Crystal record: NaCuMnTeSe (P3m1)

This crystal was derived from NaCuMnTe2 (P3m1; itself a constructed crystal) by making a 1 + 1 superlattice of Te and Se (0001) planes.

Method
Structure relaxed by HSE06 in the program VASP. Also run on that structure: PBEsol+U+SOC (VASP; U = 4 eV on Mn d, U = 4 eV on Cu d). Relaxed separately: r2SCAN (VASP) and the machine-learned potential SevenNet-0.

Computing times, on virtual CPUs of a shared AMD EPYC server
Method | k-points | One run
HSE06 (VASP) | 4×4×2 | not given
r2SCAN (VASP) | 7×7×4 | not given
PBEsol+U+SOC (VASP) | 7×7×4 | not given
SCAN (GPAW) | 7×7×4 | 2.9 min on 2 CPUs
PBEsol0 (VASP) | 4×4×2 | not given
SevenNet-0 | n/a | under 1 s on 1 CPU
PBEsol+DMFT (w2dynamics) | 10×10×4 | not given
One run is the wall time to compute the 5-atom cell from scratch, at fixed geometry with those k-points, plus any analysis of its bands, orbitals and charges, which differs between methods. Semilocal runs correct the energies, forces and stresses of HSE06 (VASP) for a coarse k-mesh, and a single run's time leaves them out. DMFT's k-points and times are for primitive cells, which can have fewer atoms, and one run covers its bands and all the iterations of its loop.

The formation energy's elemental references include antiferromagnetic fcc Mn. The HSE06 k-mesh is coarse, which can put its gap about 0.05 eV off. The spins were started parallel, and another order may lie lower.

Structure
The crystal is trigonal (P3m1). Its primitive cell in extended XYZ format, in Å:
5
Lattice="4.2869 0 0 -2.1435 3.7126 0 0 0 7.4765" pbc="T T T"
Na 0 0 7.401
Mn 2.143 1.238 4.535
Cu 0 2.475 2.766
Se 0 2.475 5.417
Te 2.143 1.238 1.855

Na has 3 Se at 3.17 and 3 Te at 3.14 Å.

Properties
Property | Method and value
Band gap (eV) | HSE06 gives 0.80, r2SCAN gives 0.42, PBEsol+U+SOC gives 0.00
Formation energy (eV/atom) | HSE06 gives −0.800, r2SCAN gives −0.729, SevenNet-0 gives −0.484
Spin moment per atom (μB) | HSE06 gives 1.00, r2SCAN gives 1.00, PBEsol+U+SOC gives 1.00
Volume per atom (Å³) | HSE06 gives 23.80, r2SCAN gives 23.15, SevenNet-0 gives 23.55
Bulk modulus (GPa) | SevenNet-0 gives 32
Harmonic-mean electron mass (m_e) | r2SCAN gives 0.136
Harmonic-mean hole mass (m_e) | r2SCAN gives 0.32

In HSE06 the valence edge is mainly Te p and Cu d; the conduction edge is mainly Se s and Mn s. The hybrid PBEsol0 in the program VASP disagrees on the band gap, giving 1.42 eV. Dynamical mean-field theory (PBEsol+DMFT in w2dynamics; U = 6 eV and J = 0.76 eV on Mn d; a static U of 3 eV on Se p and 2 eV on Te p) describes the paramagnet at 600 K. Such results depend on U and J, and a gap is typically 0.6 eV off. The paramagnet is an insulator, whose gap is set by a wide band with few states. It has a gap of about 1.2 eV and unscreened d moments of up to 4.8 μB.

Stability
At 0 K, PBEsol in the program VASP finds no imaginary vibration at the zone centre.